Relaxed surfaces of BaCaNi3Ge2 (Pmma)

Miller indices refer to the conventional cell with roughly a = 9.5 Å, b = 4.1 Å, c = 7.4 Å. A slab's termination, or an adsorbate's site, needn't be the most stable one. Unless it was free, the lattice is the bulk crystal's, which may come from another functional.

A (001) slab with H added as an adsorbate (8 Ba, 8 Ca, 16 Ge, 1 H and 24 Ni atoms), relaxed in r2SCAN with the first 30 atoms held:
57
Lattice="8.0797 0 0 0 9.471 0 0 0 30.4457" pbc="T T F"
Ba 0 0.248 6.705
Ba 0 4.487 6.705
Ge 2.184 2.368 7.678
Ge 5.895 2.368 7.678
Ni 0 2.368 9.091
Ca 2.041 7.103 9.11
Ca 6.039 7.103 9.11
Ni 4.04 2.368 9.191
Ni 2.014 0.738 9.302
Ni 6.065 0.738 9.302
Ni 2.014 3.997 9.302
Ni 6.065 3.997 9.302
Ge 4.04 0.042 10.324
Ge 4.04 4.694 10.324
Ge 0 4.756 10.28
Ge 0 9.45 10.28
Ni 2.021 5.454 11.293
Ni 6.059 5.454 11.293
Ni 2.021 8.753 11.293
Ni 6.059 8.753 11.293
Ca 1.994 2.368 11.506
Ca 6.086 2.368 11.506
Ni 0 7.103 11.458
Ni 4.04 7.103 11.468
Ge 2.029 7.103 12.904
Ge 6.051 7.103 12.904
Ba 4.04 0.01 13.976
Ba 0 4.746 13.969
Ba 4.04 4.725 13.976
Ba 0 9.461 13.969
Ge 2.002 2.368 15.043
Ge 6.078 2.368 15.043
Ca 2.048 7.103 16.434
Ca 6.033 7.103 16.434
Ni 0 2.368 16.498
Ni 4.04 2.368 16.47
Ni 2.014 0.723 16.659
Ni 6.066 0.722 16.659
Ni 2.014 4.013 16.66
Ni 6.066 4.013 16.659
Ge 0 4.755 17.647
Ge 4.04 4.768 17.605
Ge 4.04 9.44 17.606
Ge 0 9.451 17.647
Ni 2.025 5.471 18.651
Ni 6.055 5.47 18.651
Ni 2.025 8.736 18.651
Ni 6.055 8.736 18.651
Ca 2.115 2.368 18.844
Ca 5.965 2.368 18.844
Ni 0.001 7.103 18.761
Ni 4.04 7.102 18.845
Ge 1.842 7.103 20.28
Ge 6.239 7.103 20.28
H 4.044 2.368 20.47
Ba 4.04 4.971 21.154
Ba 4.041 9.234 21.153

A (001) slab with H added as an adsorbate (8 Ba, 8 Ca, 16 Ge, 1 H and 24 Ni atoms), relaxed in r2SCAN with the first 30 atoms held:
57
Lattice="8.0797 0 0 0 9.471 0 0 0 30.4457" pbc="T T F"
Ba 0 0.248 6.705
Ba 0 4.487 6.705
Ge 2.184 2.368 7.678
Ge 5.895 2.368 7.678
Ni 0 2.368 9.091
Ca 2.041 7.103 9.11
Ca 6.039 7.103 9.11
Ni 4.04 2.368 9.191
Ni 2.014 0.738 9.302
Ni 6.065 0.738 9.302
Ni 2.014 3.997 9.302
Ni 6.065 3.997 9.302
Ge 4.04 0.042 10.324
Ge 4.04 4.694 10.324
Ge 0 4.756 10.28
Ge 0 9.45 10.28
Ni 2.021 5.454 11.293
Ni 6.059 5.454 11.293
Ni 2.021 8.753 11.293
Ni 6.059 8.753 11.293
Ca 1.994 2.368 11.506
Ca 6.086 2.368 11.506
Ni 0 7.103 11.458
Ni 4.04 7.103 11.468
Ge 2.029 7.103 12.904
Ge 6.051 7.103 12.904
Ba 4.04 0.01 13.976
Ba 0 4.746 13.969
Ba 4.04 4.725 13.976
Ba 0 9.461 13.969
Ge 2.013 2.369 15.023
Ge 6.069 2.359 15.015
Ca 2.039 7.104 16.437
Ni 4.04 2.354 16.473
Ni 8.078 2.357 16.461
Ca 6.031 7.176 16.513
Ni 2.027 0.716 16.631
Ni 6.055 3.994 16.635
Ni 6.064 0.747 16.67
Ni 2.021 4.001 16.653
Ge 8.078 4.771 17.607
Ge 0.009 9.454 17.628
Ge 4.038 4.712 17.664
Ge 4.048 9.463 17.656
Ni 2.019 5.476 18.637
Ni 6.055 5.456 18.61
Ni 2.024 8.748 18.632
Ni 8.061 7.115 18.738
Ca 1.99 2.352 18.827
Ni 4.046 7.131 18.815
Ca 6.082 2.42 18.881
Ni 6.092 8.983 18.862
H 6.135 0.495 20.088
Ge 1.841 7.129 20.244
Ge 6.17 7.105 20.21
Ba 3.98 5.011 21.226
Ba 4.022 9.249 21.322

A (001) slab with CO added as an adsorbate (8 Ba, 1 C, 8 Ca, 16 Ge, 24 Ni and 1 O atoms), relaxed in r2SCAN with the first 30 atoms held:
58
Lattice="8.0797 0 0 0 9.471 0 0 0 30.4457" pbc="T T F"
Ba 0 0.248 6.705
Ba 0 4.487 6.705
Ge 2.184 2.368 7.678
Ge 5.895 2.368 7.678
Ni 0 2.368 9.091
Ca 2.041 7.103 9.11
Ca 6.039 7.103 9.11
Ni 4.04 2.368 9.191
Ni 2.014 0.738 9.302
Ni 6.065 0.738 9.302
Ni 2.014 3.997 9.302
Ni 6.065 3.997 9.302
Ge 4.04 0.042 10.324
Ge 4.04 4.694 10.324
Ge 0 4.756 10.28
Ge 0 9.45 10.28
Ni 2.021 5.454 11.293
Ni 6.059 5.454 11.293
Ni 2.021 8.753 11.293
Ni 6.059 8.753 11.293
Ca 1.994 2.368 11.506
Ca 6.086 2.368 11.506
Ni 0 7.103 11.458
Ni 4.04 7.103 11.468
Ge 2.029 7.103 12.904
Ge 6.051 7.103 12.904
Ba 4.04 0.01 13.976
Ba 0 4.746 13.969
Ba 4.04 4.725 13.976
Ba 0 9.461 13.969
Ge 2.009 2.368 15.064
Ge 6.067 2.368 15.084
Ca 2.045 7.103 16.387
Ca 6.048 7.104 16.389
Ni 0.003 2.368 16.513
Ni 4.039 2.368 16.478
Ni 2.028 0.729 16.678
Ni 6.058 0.714 16.681
Ni 2.028 4.007 16.678
Ni 6.059 4.022 16.681
Ge 0.008 4.77 17.635
Ge 0.008 9.438 17.635
Ge 4.045 0.055 17.738
Ge 4.045 4.681 17.739
Ni 2.032 5.572 18.588
Ni 6.068 5.57 18.6
Ni 2.032 8.635 18.588
Ni 6.068 8.638 18.6
Ni 0.024 7.104 18.786
Ca 6.016 2.368 18.94
Ni 4.057 7.104 18.904
Ca 2.065 2.368 18.961
C 3.902 2.369 20.342
Ge 1.893 7.104 20.296
Ge 6.272 7.104 20.301
O 5.035 2.369 21.046
Ba 4.103 4.888 21.286
Ba 4.103 9.321 21.285

A (001) slab with CO added as an adsorbate (8 Ba, 1 C, 8 Ca, 16 Ge, 24 Ni and 1 O atoms), relaxed in r2SCAN with the first 30 atoms held:
58
Lattice="8.0797 0 0 0 9.471 0 0 0 30.4457" pbc="T T F"
Ba 0 0.248 6.705
Ba 0 4.487 6.705
Ge 2.184 2.368 7.678
Ge 5.895 2.368 7.678
Ni 0 2.368 9.091
Ca 2.041 7.103 9.11
Ca 6.039 7.103 9.11
Ni 4.04 2.368 9.191
Ni 2.014 0.738 9.302
Ni 6.065 0.738 9.302
Ni 2.014 3.997 9.302
Ni 6.065 3.997 9.302
Ge 4.04 0.042 10.324
Ge 4.04 4.694 10.324
Ge 0 4.756 10.28
Ge 0 9.45 10.28
Ni 2.021 5.454 11.293
Ni 6.059 5.454 11.293
Ni 2.021 8.753 11.293
Ni 6.059 8.753 11.293
Ca 1.994 2.368 11.506
Ca 6.086 2.368 11.506
Ni 0 7.103 11.458
Ni 4.04 7.103 11.468
Ge 2.029 7.103 12.904
Ge 6.051 7.103 12.904
Ba 4.04 0.01 13.976
Ba 0 4.746 13.969
Ba 4.04 4.725 13.976
Ba 0 9.461 13.969
Ge 2.012 2.379 15.041
Ge 6.05 2.326 15.062
Ca 2.055 7.083 16.41
Ni 4.032 2.346 16.495
Ni 8.076 2.42 16.452
Ca 6.029 7.214 16.519
Ni 6.056 4.044 16.587
Ni 2.049 0.764 16.678
Ni 2.024 3.97 16.715
Ni 6.098 0.756 16.765
Ge 0.056 9.262 17.432
Ge 4.025 4.793 17.607
Ge 8.076 4.754 17.623
Ge 4.076 0.008 17.682
Ni 6.044 5.465 18.579
Ni 2.058 8.72 18.614
Ni 2.021 5.508 18.651
Ni 8.074 7.097 18.736
Ca 5.881 2.604 18.85
Ni 4.097 7.196 18.834
Ca 1.641 2.256 18.989
Ni 6.265 9.038 19.01
C 6.995 0.681 20.071
Ge 6.199 7.004 20.241
Ge 1.827 7.157 20.269
O 7.772 1.535 20.451
Ba 3.91 5.009 21.225
Ba 4.072 9.233 21.286

A (001) slab with CO added as an adsorbate (8 Ba, 1 C, 8 Ca, 16 Ge, 24 Ni and 1 O atoms), relaxed in r2SCAN with the first 30 atoms held:
58
Lattice="8.0797 0 0 0 9.471 0 0 0 30.4457" pbc="T T F"
Ba 0 0.248 6.705
Ba 0 4.487 6.705
Ge 2.184 2.368 7.678
Ge 5.895 2.368 7.678
Ni 0 2.368 9.091
Ca 2.041 7.103 9.11
Ca 6.039 7.103 9.11
Ni 4.04 2.368 9.191
Ni 2.014 0.738 9.302
Ni 6.065 0.738 9.302
Ni 2.014 3.997 9.302
Ni 6.065 3.997 9.302
Ge 4.04 0.042 10.324
Ge 4.04 4.694 10.324
Ge 0 4.756 10.28
Ge 0 9.45 10.28
Ni 2.021 5.454 11.293
Ni 6.059 5.454 11.293
Ni 2.021 8.753 11.293
Ni 6.059 8.753 11.293
Ca 1.994 2.368 11.506
Ca 6.086 2.368 11.506
Ni 0 7.103 11.458
Ni 4.04 7.103 11.468
Ge 2.029 7.103 12.904
Ge 6.051 7.103 12.904
Ba 4.04 0.01 13.976
Ba 0 4.746 13.969
Ba 4.04 4.725 13.976
Ba 0 9.461 13.969
Ge 2.023 2.379 15.03
Ge 6.075 2.342 15.052
Ni 0.006 2.328 16.459
Ni 4.03 2.412 16.46
Ca 1.99 7.072 16.523
Ni 2.043 0.735 16.627
Ni 5.963 4.003 16.646
Ca 6.055 6.999 16.558
Ni 6.057 0.784 16.73
Ni 2.029 3.996 16.666
Ge 8.045 4.803 17.308
Ge 0.02 0.039 17.669
Ge 4.062 0.04 17.665
Ge 3.985 4.779 17.67
Ni 6.057 8.728 18.649
Ni 3.958 7.041 18.743
Ni 2.081 8.854 18.662
Ni 0.118 7.362 18.788
Ca 2.084 2.291 18.885
Ca 6.296 2.582 18.891
Ni 1.933 5.264 18.927
Ni 7.772 5.031 19.688
Ge 6.129 6.627 19.68
C 1.12 4.214 20.34
Ge 1.973 7.206 20.286
O 1.723 3.38 21.064
Ba 4.382 9.137 21.075
Ba 3.946 4.837 21.336

A (001) slab (8 Ba, 8 Ca, 16 Ge and 24 Ni atoms), relaxed in r2SCAN with the first 30 atoms held:
56
Lattice="8.0797 0 0 0 9.471 0 0 0 30.4457" pbc="T T F"
Ba 0 0.248 6.705
Ba 0 4.487 6.705
Ge 2.184 2.368 7.678
Ge 5.895 2.368 7.678
Ni 0 2.368 9.091
Ca 2.041 7.103 9.11
Ca 6.039 7.103 9.11
Ni 4.04 2.368 9.191
Ni 2.014 0.738 9.302
Ni 6.065 0.738 9.302
Ni 2.014 3.997 9.302
Ni 6.065 3.997 9.302
Ge 4.04 0.042 10.324
Ge 4.04 4.694 10.324
Ge 0 4.756 10.28
Ge 0 9.45 10.28
Ni 2.021 5.454 11.293
Ni 6.059 5.454 11.293
Ni 2.021 8.753 11.293
Ni 6.059 8.753 11.293
Ca 1.994 2.368 11.506
Ca 6.086 2.368 11.506
Ni 0 7.103 11.458
Ni 4.04 7.103 11.468
Ge 2.029 7.103 12.904
Ge 6.051 7.103 12.904
Ba 4.04 0.01 13.976
Ba 0 4.746 13.969
Ba 4.04 4.725 13.976
Ba 0 9.461 13.969
Ge 2.009 2.366 15.041
Ge 6.069 2.366 15.043
Ca 2.044 7.107 16.446
Ca 6.036 7.108 16.442
Ni 4.039 2.362 16.487
Ni 8.077 2.368 16.482
Ni 2.017 0.715 16.651
Ni 6.059 0.714 16.652
Ni 2.02 4.015 16.653
Ni 6.056 4.014 16.658
Ge 8.078 4.768 17.621
Ge 8.078 9.43 17.624
Ge 4.039 0.026 17.666
Ge 4.038 4.715 17.669
Ni 2.019 5.468 18.646
Ni 6.057 5.478 18.643
Ni 6.055 8.732 18.646
Ni 2.024 8.739 18.651
Ca 1.997 2.362 18.842
Ca 6.081 2.359 18.84
Ni 8.078 7.104 18.762
Ni 4.037 7.091 18.851
Ge 1.859 7.097 20.267
Ge 6.216 7.104 20.274
Ba 4.033 9.22 21.248
Ba 4.041 4.976 21.255
